Relaxed structures: Bi3Ru on amorphous SiO2

The learned potential PET-MAD made the oxide and the electrode by melting and quenching. DFT then relaxed the atoms toward forces of 0.1 eV/Å.

A periodic stack of oxide and electrode (Bi31O68Ru10Si34), relaxed in r2SCAN:
143
Lattice="10.5 0 0 0 10.5 0 0 0 25.8754" pbc="T T T"
Si 5.104 1.068 0.141
O 1.524 3.185 0.072
Si 1.957 7.291 0.234
O 6.24 7.684 0.301
O 1.483 5.74 0.356
O 3.689 1.763 0.451
Si 4.769 8.425 0.454
O 8.727 8.814 0.453
O 8.012 3.167 0.677
Si 2.485 2.547 1.182
Si 7.625 7.89 1.166
O 6.173 1.361 1.312
O 1.553 8.246 1.487
O 8.42 6.553 1.702
Si 7.521 2.081 1.851
O 1.507 1.561 2.002
O 4.424 8.567 2.021
O 8.621 0.924 2.225
O 3.112 3.623 2.235
O 7.093 8.621 2.498
Si 1.295 8.832 3.001
O 10.218 9.338 2.998
Si 5.588 8.732 3.09
Si 8.715 6.177 3.248
O 7.126 2.751 3.292
Si 9.293 0.113 3.492
Si 1.454 1.19 3.579
O 2.075 10.162 3.576
O 9.911 5.1 3.709
O 5.562 10.175 3.787
Si 3.244 3.595 3.859
O 1.883 7.616 3.928
O 7.336 5.684 3.952
O 10.424 1.118 4.135
O 5.343 7.516 4.096
O 4.733 3.179 4.303
O 9.353 7.288 4.324
O 2.26 2.372 4.37
O 2.921 5.096 4.418
O 8.131 10.226 4.596
Si 6.248 2.772 4.675
Si 2.44 6.541 5.014
Si 10.053 6.008 5.127
Si 6.553 10.331 5.072
O 6.312 1.367 5.518
Si 7.309 5.394 5.567
O 6.817 3.87 5.723
Si 5.279 7.596 5.699
O 1.014 6.17 5.8
O 3.664 7.205 5.929
O 5.978 9.09 6.048
O 8.855 5.52 6.146
O 6.266 6.433 6.282
Bi 1.249 10.385 8.35
Bi 2.647 2.954 8.682
Bi 9.321 7.937 8.728
Bi 4.452 0.519 9.234
Bi 10.119 4.324 9.229
Bi 2.468 7.551 9.347
Bi 8.789 0.836 9.456
Bi 5.852 8.286 10.027
Bi 7.171 4.965 10.053
Ru 0.672 1.766 10.197
Bi 4.11 4.889 10.634
Ru 0.166 6.626 10.692
Ru 2.453 10.156 10.792
Ru 10.166 9.39 10.902
Ru 8.12 7.394 11.068
Bi 6.224 2.051 11.405
Ru 3.343 2.282 11.496
Bi 1.158 4.16 11.943
Ru 9.04 5.104 12.005
Bi 1.872 7.944 12.388
Bi 0.904 0.895 12.691
Bi 8.133 9.636 12.663
Ru 9.791 7.449 13.016
Bi 4.224 10.395 13.054
Bi 4.861 6.59 13.349
Bi 8.697 2.865 13.597
Bi 4.424 3.182 13.924
Ru 6.56 1.025 14.005
Bi 7.864 5.984 14.356
Bi 0.804 5.9 15.101
Bi 10.036 8.902 15.43
Bi 2.463 9.946 15.73
Bi 1.129 2.713 16.007
Ru 9.233 4.174 16.008
Bi 6.548 9.275 16.01
Bi 4.017 7.414 16.113
Bi 8.431 1.489 16.356
Bi 5.266 1.521 16.491
Bi 9.599 6.423 17.664
Bi 7.493 3.956 18.038
Bi 0.069 3.741 18.663
O 3.043 9.486 19.74
O 3.046 1.844 19.912
O 4.329 4.337 19.94
O 7.557 0.212 20.054
O 4.705 7.094 20.082
O 9.655 8.904 20.218
Si 2.662 0.392 20.538
O 5.508 2.055 20.511
Si 4.224 8.616 20.494
Si 4.099 2.871 20.642
O 5.324 9.827 20.564
O 1.055 0.343 20.689
Si 6.217 0.662 20.874
Si 4.618 5.649 20.896
Si 8.315 9.566 20.919
Si 0.089 9.727 21.317
O 7.258 8.515 21.582
O 5.924 5.196 21.832
O 3.342 5.715 21.916
O 3.416 0.393 22.01
O 3.661 8.346 21.997
O 9.257 10.36 22.036
O 3.556 3.172 22.164
O 6.771 0.898 22.396
O 0.881 8.816 22.381
Si 3.279 4.537 23.041
Si 3.817 9.625 22.972
Si 6.651 8.406 23.105
O 5.399 9.46 23.407
Si 5.995 5.405 23.49
O 5.99 7.015 23.514
O 1.864 4.593 23.83
Si 7.119 1.402 23.89
O 8.121 2.674 23.897
O 8.033 8.541 23.926
O 4.579 4.775 24.028
Si 1.136 9.069 23.961
O 2.648 9.691 24.11
O 7.228 4.919 24.467
O 5.696 1.688 24.632
O 10.379 9.905 24.57
O 1.145 7.69 24.767
O 7.904 0.376 24.869
Si 8.821 9.561 24.897
Si 8.331 3.812 25.044
O 9.871 4.412 25.028
Si 1.009 4.524 25.234
O 3.556 7.509 25.764
O 4.877 9.969 25.856

A periodic stack of oxide and electrode (Bi31O68Ru10Si34), relaxed in r2SCAN:
143
Lattice="10.5 0 0 0 10.5 0 0 0 27.6903" pbc="T T T"
O 1.443 6.256 0.043
O 3.614 0.382 0.196
O 2.683 3.944 0.679
O 5.277 8.939 0.946
O 10.041 7.92 1.123
Si 6.667 8.139 1.077
Si 0.516 6.644 1.325
O 7.824 9.21 1.411
Si 4.231 10.068 1.422
O 10.167 5.278 1.57
O 1.677 1.702 1.974
O 10.046 10.449 2.026
Si 2.429 3.164 2.101
Si 9.288 9.019 2.066
O 2.978 9.252 2.052
O 6.514 6.996 2.251
O 4.967 0.675 2.355
O 9.878 2.67 2.466
Si 0.237 1.278 2.65
O 1.427 7.117 2.596
Si 10.357 4.2 2.772
O 3.796 2.922 2.923
O 3.957 6.92 2.946
O 1.465 4.091 3.024
Si 2.719 7.978 3.014
Si 5.441 7.319 3.417
Si 4.541 1.638 3.575
O 9.039 8.425 3.566
O 5.544 8.958 3.72
O 9.631 4.925 3.986
O 0.493 0.832 4.206
O 5.773 2.257 4.446
O 2.614 8.639 4.492
O 3.612 0.746 4.557
O 8.508 2.258 4.684
O 5.708 6.997 5.014
O 7.25 4.521 5.067
Si 7.052 2.882 5.165
Si 8.821 8.327 5.175
Si 8.775 5.128 5.323
Si 5.823 8.638 5.32
Si 3.187 9.9 5.358
O 8.838 6.741 5.642
Si 0.361 0.182 5.689
O 7.373 8.953 5.684
O 9.973 9.308 5.784
O 4.576 9.351 6.115
O 1.873 10.347 6.232
Si 9.037 2.477 6.257
O 9.485 4.067 6.395
O 10.136 1.348 6.611
O 7.43 2.456 6.749
Bi 3.559 0.93 9.168
Bi 7.084 8.555 9.255
Bi 10.38 9.412 9.549
Bi 8.451 5.188 9.563
Bi 0.673 6.448 9.783
Bi 6.64 1.002 9.915
Bi 9.978 2.366 9.964
Bi 3.99 8.597 10.67
Bi 2.335 3.021 11.016
Ru 8.838 7.569 11.1
Bi 1.801 0.063 11.926
Ru 6.424 9.171 11.894
Bi 6.586 6.383 12.187
Bi 8.942 10.013 12.431
Bi 8.36 2.958 12.58
Bi 5.211 1.101 12.786
Bi 10.054 5.784 12.786
Ru 3.782 9.324 13.342
Bi 2.647 6.865 13.432
Ru 8.332 7.753 13.858
Bi 0.947 3.262 14.53
Bi 5.973 8.584 14.712
Bi 4.403 4.172 15.039
Bi 7.819 4.713 15.224
Bi 2.708 0.47 15.263
Ru 10.165 6.946 15.367
Bi 9.967 9.71 15.403
Bi 6.701 0.99 15.52
Ru 9.077 2.171 15.454
Ru 1.904 8.326 15.629
Ru 1.993 5.538 15.781
Ru 10.207 4.566 16.726
Bi 4.058 7.088 16.846
Bi 4.516 2.062 17.283
Bi 0.106 1.847 17.68
Ru 1.011 6.857 17.734
Bi 8.895 6.727 17.8
Bi 8.033 3.128 17.974
Bi 2.025 4.399 18.223
Bi 1.876 9.391 18.246
Bi 3.07 7.125 19.778
O 0.236 3.274 20.569
O 2.521 2.158 21.315
O 4.997 0.978 21.518
O 6.15 5.694 21.466
Si 0.938 2.193 21.624
O 0.356 0.677 21.674
O 0.082 8.401 21.734
Si 10.249 4.226 21.84
O 8.633 4.316 21.778
Si 3.962 2.178 22.021
O 4.634 3.624 22.017
O 0.301 5.736 22.119
Si 7.576 5.45 22.268
O 8.437 6.818 22.344
Si 10.035 7.101 22.562
Si 0.238 9.819 22.558
Si 5.319 4.919 22.687
O 0.485 3.174 22.884
Si 4.932 0.322 23.029
O 4.206 9.38 23.154
O 3.867 1.512 23.525
O 6.74 4.787 23.546
O 1.569 9.688 23.475
O 9.364 9.838 23.458
O 4.187 5.601 23.596
O 6.302 0.407 23.879
O 10.177 7.5 24.159
Si 2.927 9.146 24.16
O 2.823 7.582 24.554
Si 9.221 8.736 24.675
O 7.778 8.034 24.895
O 10.417 1.659 24.973
Si 3.872 6.412 24.968
O 5.266 7.111 25.427
Si 6.388 0.532 25.51
O 3.245 9.977 25.495
O 7.856 1.103 25.929
Si 6.521 7.995 25.921
Si 9.462 0.803 26.033
O 5.098 1.386 26.015
O 9.628 9.664 25.961
O 3.226 5.406 26.082
O 6.142 9.555 26.115
O 2.386 1.85 26.154
Si 0.838 2.306 26.205
Si 3.595 0.801 26.348
O 0.959 3.922 26.413
Si 2.09 4.875 27.143
O 10.312 1.51 27.281
O 6.972 7.406 27.361

A periodic stack of oxide and electrode (Bi31O68Ru10Si34), relaxed in r2SCAN:
143
Lattice="10.5 0 0 0 10.5 0 0 0 27.7208" pbc="T T T"
Si 2.55 5.484 0.161
Si 1.082 9.727 0.213
O 0.227 2.309 0.442
O 0.448 8.267 0.37
Si 10.348 6.792 0.572
O 1.042 5.705 0.724
O 3.378 4.574 1.235
O 5.936 8.413 1.185
Si 3.446 2.937 1.333
O 1.007 0.085 1.582
O 9.305 6.885 1.778
Si 0.748 1.673 1.864
O 4.775 2.302 1.981
O 2.155 2.416 2.172
O 6.566 0.301 2.341
Si 6.319 9.182 2.555
Si 5.78 1.576 3.018
O 10.146 1.837 3.038
O 7.676 8.477 3.17
Si 8.846 7.327 3.251
O 4.943 9.037 3.423
O 6.666 2.782 3.647
O 8.274 5.981 3.936
O 10.218 7.688 4.078
O 2.619 0.082 4.256
O 5.044 0.916 4.302
Si 4.172 10.049 4.448
Si 9.87 2.258 4.598
O 9.921 3.889 4.618
O 3.962 4.565 4.736
O 1.639 5.823 5.018
Si 8.928 5.081 5.114
Si 7.045 2.934 5.23
O 8.381 1.916 5.263
Si 0.501 6.959 5.336
O 0.554 1.521 5.423
Si 2.045 0.876 5.611
O 7.637 4.355 5.761
Si 3.096 5.593 5.754
O 3.083 2.114 5.863
Si 4.067 3.387 5.915
O 4.138 9.311 5.869
O 5.631 2.864 6.086
O 9.789 6.094 6.062
O 1.214 8.114 6.184
O 3.485 7.042 6.313
Si 2.762 8.665 6.62
O 2.077 10.29 6.803
O 3.352 4.458 6.982
Bi 7.616 0.423 8.598
Bi 7.895 3.436 8.972
Bi 3.519 8.056 9.137
Bi 10.283 9.053 9.155
Bi 0.224 5.989 9.792
Bi 4.41 2.573 10.01
Bi 7.91 7.127 10.219
Bi 2.456 0.116 10.582
Bi 9.692 1.922 10.79
Ru 6.823 1.684 10.884
Bi 5.607 9.758 10.966
Ru 1.475 8.015 11.184
Ru 8.423 9.708 11.242
Bi 5.661 3.931 12.324
Ru 9.656 7.037 12.348
Bi 3.814 7.107 12.255
Ru 4.564 1.232 12.552
Bi 1.452 5.284 12.656
Bi 8.898 4.289 12.908
Bi 0.07 9.575 12.943
Bi 1.964 2.105 13.329
Bi 7.477 0.985 13.355
Bi 7.31 8.215 13.462
Ru 1.678 7.626 14.1
Bi 3.489 9.785 14.228
Bi 9.809 6.569 15.122
Bi 4.675 2.405 15.202
Ru 5.972 10.152 15.211
Ru 0.974 0.189 15.253
Bi 9.73 2.436 15.615
Bi 3.051 5.482 15.677
Ru 2.006 2.705 16.012
Bi 8.987 9.523 16.229
Ru 3.451 0.395 16.889
Bi 1.701 8.469 16.854
Bi 4.973 8.355 17.001
Bi 6.347 0.968 17.589
Bi 0.914 4.55 17.701
Bi 1.065 1.038 17.996
Bi 3.644 2.985 18.272
Bi 4.457 10.042 19.378
O 7.628 1.524 20.685
O 9.99 2.773 20.828
O 10.157 0.095 21.119
Si 9.199 1.413 21.266
O 0.179 7.915 21.298
O 0.715 5.16 21.502
Si 10.405 3.815 21.997
Si 10.426 9.317 22.125
O 6.102 0.053 22.206
Si 7.032 1.394 22.25
Si 0.722 6.65 22.194
O 2.204 7.059 22.733
O 8.597 1.423 22.796
O 9.087 4.372 22.793
O 9.051 9.184 22.966
O 0.708 2.884 23.07
O 3.993 8.993 23.079
O 1.281 9.471 23.061
O 6.202 2.418 23.217
O 10.2 6.612 23.458
Si 2.51 8.46 23.526
Si 5.345 9.8 23.457
O 6.551 8.838 24.003
Si 9.46 5.309 24.076
Si 8.133 9.207 24.287
O 4.885 0.51 24.448
Si 5.49 2.02 24.647
Si 0.576 3.02 24.691
O 0.116 4.557 24.937
O 8.152 5.694 24.93
O 8.129 0.164 24.969
O 4.421 3.137 25.084
O 2.518 8.193 25.129
O 1.972 2.516 25.285
O 8.758 8.192 25.354
O 9.984 2.164 25.5
O 6.476 1.896 25.921
Si 3.167 3.191 26.11
Si 8.288 6.838 26.083
Si 7.444 0.679 26.344
O 4.781 8.521 26.412
O 2.685 4.691 26.466
Si 3.214 8.268 26.604
O 0.273 0.046 26.798
O 6.926 7.148 26.869
Si 10.032 1.477 26.957
O 9.48 6.336 27.021
O 6.818 9.882 27.027
Si 6.11 8.478 27.314
O 8.499 1.268 27.396
O 2.601 9.516 27.428
O 3.427 2.405 27.502
O 3.117 6.948 27.531

A periodic stack of oxide and electrode (Bi31O68Ru10Si34), relaxed in r2SCAN:
143
Lattice="10.5 0 0 0 10.5 0 0 0 26.6349" pbc="T T T"
Si 7.773 4.028 0.201
O 6.496 5.021 0.158
Si 4.958 5.444 0.455
O 9.143 4.766 0.645
O 3.086 2.056 0.719
O 0.531 2.83 0.653
O 9.081 9.579 1.029
O 1.148 5.347 1.23
O 7.561 2.828 1.275
Si 10.493 4.208 1.332
O 4.814 6.836 1.28
Si 3.805 8.101 1.281
O 4.323 4.299 1.396
Si 3.948 2.809 1.854
O 2.37 7.633 1.866
O 10.208 7.399 1.965
O 5.29 1.939 2.064
Si 1.134 6.66 2.19
O 4.423 9.284 2.188
Si 9.546 8.809 2.373
Si 6.772 2.325 2.598
O 10.201 4.007 2.922
O 2.993 2.949 3.151
O 8.2 8.714 3.264
O 0.196 9.527 3.259
O 7.623 1.147 3.366
O 6.547 3.481 3.73
O 1.134 6.097 3.724
O 7.428 6.197 3.672
O 0.869 1.42 3.827
Si 4.689 9.46 3.757
O 5.124 0.459 4.202
Si 0.29 4.795 4.225
Si 7.265 7.767 4.153
O 5.775 8.355 4.227
Si 2.006 2.47 4.322
Si 0.348 0.041 4.504
O 3.277 9.334 4.545
Si 8.052 0.975 4.955
O 1.285 3.764 4.988
O 9.404 0.185 5.172
O 9.553 5.253 5.168
Si 8.043 5.82 5.17
Si 6.777 3.338 5.339
O 2.874 1.601 5.368
O 8.152 2.488 5.535
O 7.892 7.393 5.65
Si 2.898 10.485 5.654
Si 5.434 0.822 5.78
O 1.311 10.119 5.768
O 6.942 0.217 5.893
O 5.563 2.443 5.974
O 7.037 4.806 5.95
O 4.26 0.027 6.613
Bi 8.931 7.481 8.802
Bi 9.679 10.433 8.887
Bi 2.173 0.752 9.259
Bi 5.972 8.124 9.273
Bi 5.708 0.629 9.68
Bi 1.711 4.203 9.916
Bi 2.737 8.015 9.973
Bi 6.872 4.975 10.741
Ru 3.566 10.232 11.375
Bi 8.12 10.226 11.437
Bi 10.325 7.099 11.481
Ru 7.541 7.526 11.48
Ru 1.918 2.07 11.574
Bi 4.515 2.365 11.913
Bi 9.641 2.825 11.88
Bi 3.389 5.647 11.911
Bi 5.104 8.391 12.53
Ru 0.867 4.726 12.577
Bi 1.127 10.157 12.665
Ru 8.582 5.328 12.905
Ru 5.871 5.827 13.123
Bi 7.032 3.099 13.749
Ru 3.292 0.865 13.899
Bi 1.821 3.014 14.291
Bi 7.789 7.657 14.297
Bi 0.152 6.237 14.735
Ru 9.637 3.471 14.788
Bi 5.79 10.412 15.01
Bi 9.438 0.703 15.106
Ru 7.506 5.168 15.352
Bi 4.807 5.137 15.538
Bi 1.921 10.414 16.058
Bi 4.298 2.129 16.41
Bi 2.822 7.448 16.593
Ru 9.7 5.402 17.04
Bi 8.097 3.075 17.062
Bi 0.832 3.357 17.221
Bi 9.502 8.29 17.375
Bi 5.255 8.958 17.631
Bi 7.115 6.388 17.792
Bi 0.947 6.609 18.854
O 5.183 3.942 19.636
O 2.875 2.208 20.618
O 7.745 3.263 20.642
O 0.089 3.22 20.732
Si 3.976 3.471 20.697
Si 6.308 4.024 20.888
O 2.678 4.508 20.875
O 9.217 1.044 21.097
Si 1.666 3.219 21.21
O 0.149 9.15 21.176
Si 9.127 2.659 21.303
O 6.627 5.54 21.391
O 8.837 6.983 21.487
O 5.149 3.351 21.884
Si 9.954 10.424 21.991
Si 9.824 8.083 22.137
Si 7.606 6.37 22.379
O 1.565 3.005 22.809
O 8.989 9.368 22.816
O 8.945 2.924 22.885
O 0.449 0.631 23.053
O 6.977 7.651 23.138
O 0.195 7.314 23.264
O 8.148 5.362 23.512
O 2.447 5.265 23.563
Si 8.903 4.044 24.05
Si 1.488 4.053 24.02
O 3.589 7.534 24.057
O 5.311 9.528 24.207
O 10.446 4.422 24.362
Si 6.636 8.541 24.444
Si 0.723 0.192 24.595
O 1.382 9.222 24.589
Si 2.974 6.211 24.745
Si 0.643 7.788 24.759
Si 4.448 8.441 25.075
O 8.094 3.481 25.331
O 7.677 9.348 25.335
O 9.842 0.175 25.425
O 1.68 1.154 25.416
O 2.165 3.6 25.403
O 1.611 6.729 25.483
O 5.805 7.572 25.473
O 9.852 8.009 25.696
O 4.036 5.552 25.756
Si 9.097 9.399 26.062
Si 1.839 2.397 26.416
O 3.636 8.753 26.432

A periodic stack of oxide and electrode (Bi31O68Ru10Si34), relaxed in r2SCAN:
143
Lattice="10.5 0 0 0 10.5 0 0 0 27.2987" pbc="T T T"
O 6.031 4.967 0.15
Si 1.055 6.644 0.322
O 1.694 2.352 0.511
Si 0.754 3.694 0.679
O 4.905 8.595 0.731
O 7.722 10.125 0.836
O 1.288 5.18 0.993
O 1.234 10.281 1.022
O 0.591 7.735 1.436
Si 5.946 5.679 1.585
O 7.189 6.791 1.728
O 4.457 6.284 1.804
O 10.178 3.449 1.879
Si 4.285 7.899 2.038
Si 1.32 9.046 2.078
Si 7.844 0.164 2.325
O 6.73 1.391 2.319
O 2.827 8.517 2.347
O 9.335 0.733 2.633
O 6.534 4.864 2.912
Si 7.672 6.071 3.142
O 9.197 5.559 3.187
Si 9.992 4.155 3.33
O 5.188 8.199 3.312
O 7.56 9.477 3.414
O 0.651 9.599 3.467
Si 5.909 1.657 3.663
Si 10.428 0.525 3.829
O 1.124 1.654 3.992
O 4.561 2.508 3.99
O 0.957 4.276 4.057
O 5.467 0.178 4.162
Si 6.506 8.467 4.176
O 9.134 3.222 4.324
O 7.356 7.079 4.365
O 6.972 2.181 4.751
Si 1.322 2.975 4.977
O 9.556 0.747 5.213
Si 4.124 2.346 5.586
Si 9.345 2.32 5.675
O 2.748 3.129 5.692
O 5.881 8.822 5.681
Si 5.359 10.357 5.76
O 3.985 0.746 6.042
O 0.283 2.828 6.223
Si 6.735 2.156 6.357
O 5.322 2.959 6.548
O 6.462 0.592 6.716
O 8.218 2.591 6.831
Bi 2.306 0.463 8.901
Bi 8.031 8.132 9.014
Bi 0.907 7.508 9.351
Bi 4.487 8.613 9.401
Bi 7.001 0.983 9.832
Bi 9.048 5.377 9.88
Bi 2.963 3.192 9.962
Ru 4.44 0.586 10.777
Bi 9.998 10.241 10.854
Ru 6.546 9.054 11.131
Ru 2.187 9.322 11.14
Bi 3.002 6.614 11.436
Ru 9.252 7.681 11.502
Bi 5.764 3.048 11.617
Bi 6.741 6.479 12.149
Bi 2.11 1.411 12.213
Ru 6.723 0.751 12.621
Bi 0.146 5.463 12.598
Bi 4.465 9.368 12.858
Bi 8.976 2.18 13.414
Bi 0.794 8.421 13.381
Bi 7.922 8.897 13.649
Bi 4.679 4.679 14.871
Bi 8.596 5.296 14.872
Bi 6.166 1.505 15.191
Ru 6.571 6.939 15.354
Bi 2.671 1.458 15.466
Bi 9.997 0.524 15.782
Ru 8.402 2.913 16.197
Bi 4.491 8.65 16.162
Bi 1.925 6.387 16.71
Ru 2.863 3.889 16.845
Bi 0.326 3.39 16.908
Ru 5.575 3.34 17.123
Ru 4.519 6.088 17.232
Bi 7.34 8.923 17.306
Bi 7.294 5.377 17.709
Bi 3.75 1.543 18.248
Bi 7.373 1.643 18.316
Bi 5.189 7.88 19.146
Bi 4.148 4.41 19.281
O 9.1 4.79 20.24
O 1.011 3.399 20.618
O 0.994 6.128 20.555
Si 0.142 4.751 20.862
O 2.196 0.976 21.533
O 2.235 8.612 21.566
Si 1.313 2.344 21.842
Si 8.506 5.142 21.769
Si 1.677 7.045 21.767
O 8.389 6.755 21.895
O 9.353 9.196 21.892
O 10.32 1.617 22.047
O 7.172 4.417 22.313
O 2.82 6.004 22.303
O 9.982 4.71 22.406
Si 2.116 10.058 22.388
Si 9.812 0.133 22.579
Si 9.403 7.753 22.685
O 0.441 7.253 22.768
O 2.107 3.377 22.925
O 4.622 4.171 23.185
O 0.71 10.11 23.243
O 8.422 0.436 23.323
Si 3.072 4.701 23.28
Si 6.192 3.891 23.526
O 3.196 10.251 23.573
O 6.539 2.306 23.774
O 8.965 7.647 24.235
Si 7.825 1.503 24.356
O 9.043 2.544 24.671
O 2.83 5.455 24.741
O 6.559 4.657 24.889
O 2.323 8.24 24.878
Si 2.789 9.813 25.087
Si 3.043 6.894 25.494
O 7.567 0.68 25.73
O 4.624 7.251 25.652
Si 9.155 7.345 25.811
O 1.764 0.34 25.851
O 4.152 9.847 25.94
O 6.596 8.845 26.07
Si 9.386 2.777 26.232
Si 7.218 4.849 26.348
O 8.08 6.216 26.276
O 0.06 6.732 26.347
Si 5.069 8.612 26.434
O 9.087 8.86 26.414
O 0.065 3.838 26.506
Si 7.784 9.805 26.579
O 8.049 3.515 26.812
O 10.002 1.37 26.866
O 2.53 6.92 27.028
Si 1.068 0.94 27.207

A periodic stack of oxide and electrode (Bi31O68Ru10Si34), relaxed in r2SCAN:
143
Lattice="10.5 0 0 0 10.5 0 0 0 25.3052" pbc="T T T"
Si 6.85 5.241 0.281
Si 4.109 6.374 0.412
O 9.251 3.019 0.47
O 3.244 5.04 0.804
Si 4.299 0.688 0.896
O 5.619 6.072 0.858
Si 0.613 7.535 0.922
O 5.642 10.241 0.877
O 0.884 5.945 1.032
O 9.496 7.713 0.979
O 8.232 10.401 0.957
O 3.658 7.693 1.2
O 3.014 10.271 1.229
O 1.19 3.266 1.277
O 8.042 5.413 1.371
Si 1.833 4.753 1.549
Si 10.198 2.768 1.758
O 4.402 1.85 2.036
Si 8.657 6.766 1.991
Si 2.931 8.869 2.012
O 1.371 8.396 2.09
O 10.056 1.205 2.283
Si 8.559 0.513 2.414
O 7.618 1.8 2.655
O 7.457 7.609 2.665
O 9.717 3.746 2.953
O 9.78 6.465 3.104
O 1.931 4.793 3.168
O 5.914 3.662 3.384
O 3.723 9.189 3.41
Si 4.717 2.496 3.503
O 8.204 9.933 3.599
O 3.698 6.681 3.851
Si 7.022 2.555 3.952
Si 7.562 8.473 4.028
O 3.345 2.888 4.27
O 5.754 1.582 4.447
Si 4.387 8.093 4.415
Si 2.134 3.942 4.538
Si 9.7 3.77 4.573
O 5.996 8.397 4.6
Si 9.912 6.71 4.686
O 8.281 2.972 4.916
O 0.714 3.222 4.964
O 0.973 7.122 4.99
O 8.7 7.785 5.021
Si 2.557 6.659 5.099
O 9.58 5.229 5.285
O 2.529 5.108 5.619
O 3.443 7.906 5.796
Bi 4.658 0.902 7.387
Bi 5.909 5.088 8.023
Bi 4.967 8.388 8.284
Bi 6.976 2.221 8.631
Bi 8.221 6.956 8.838
Bi 0.888 6.646 9.189
Bi 2.527 9.885 9.313
Bi 3.013 2.802 9.712
Bi 10.332 3.819 9.928
Ru 4.935 0.878 10.278
Ru 5.384 3.855 10.433
Bi 3.741 6.124 10.49
Bi 6.866 9.393 10.584
Bi 9.981 0.881 11.02
Ru 4.269 8.703 11.177
Bi 7.466 5.441 11.405
Bi 6.801 2.163 11.93
Bi 1.327 8.371 11.87
Ru 1.451 2.52 12.009
Bi 3.326 0.505 12.464
Ru 9.217 3.283 12.492
Bi 3.886 3.976 12.871
Bi 0.702 5.019 13.134
Ru 5.952 10.365 13.128
Ru 2.938 6.607 13.164
Bi 5.574 7.593 13.325
Bi 8.708 9.795 13.411
Bi 0.181 1.75 14.378
Bi 7.122 4.379 14.411
Ru 7.84 1.716 14.489
Bi 9.146 6.909 14.998
Bi 5.05 1.613 15.209
Bi 2.431 8.608 15.155
Ru 9.549 4.021 15.456
Ru 1.194 6.042 15.643
Bi 6.776 9.85 15.838
Bi 3.915 6.201 15.884
Bi 1.853 3.59 16.528
Bi 7.952 2.556 17.007
Bi 0.138 7.99 17.331
Bi 10.213 5.012 17.954
O 7.811 10.271 19.525
O 9.686 1.655 19.805
O 2.068 1.947 19.966
O 6.948 7.437 19.951
O 4.692 2.676 20.205
O 7.251 2.446 20.308
Si 8.229 1.154 20.378
Si 7.343 8.948 20.408
O 1.668 5.812 20.516
Si 0.553 2.011 20.606
O 6.119 4.902 20.642
Si 6.014 3.293 20.929
Si 3.341 2.246 20.974
Si 6.762 6.305 21.174
O 0.384 3.518 21.254
O 6.295 9.657 21.488
Si 1.609 4.537 21.597
O 8.488 8.753 21.597
O 0.627 0.835 21.695
O 3.396 7.447 21.713
O 2.894 3.58 21.799
O 8.203 5.856 21.807
Si 1.909 6.859 21.779
O 8.247 0.772 21.989
O 3.675 1.027 21.993
O 0.935 8.101 22.112
O 5.856 7.088 22.285
O 5.836 3.051 22.546
Si 7.625 9.838 22.494
O 1.654 5.61 22.849
Si 4.471 7.698 22.894
Si 0.568 0.647 23.274
Si 8.759 5.921 23.336
Si 3.562 0.237 23.405
O 8.222 3.047 23.354
O 4.302 9.274 23.359
Si 0.136 8.358 23.506
O 9.432 7.334 23.598
O 10.08 9.895 23.61
O 1.994 0.093 23.757
O 9.851 4.789 23.818
O 0.181 2.095 23.887
Si 6.722 2.817 23.881
O 7.281 9.468 24.023
O 4.091 6.743 24.146
Si 9.57 3.234 24.201
O 7.425 5.881 24.232
O 6.737 1.345 24.491
O 4.11 1.16 24.65
O 1.106 8.078 24.782
O 6.355 3.762 25.152
Si 6.968 10.469 25.27
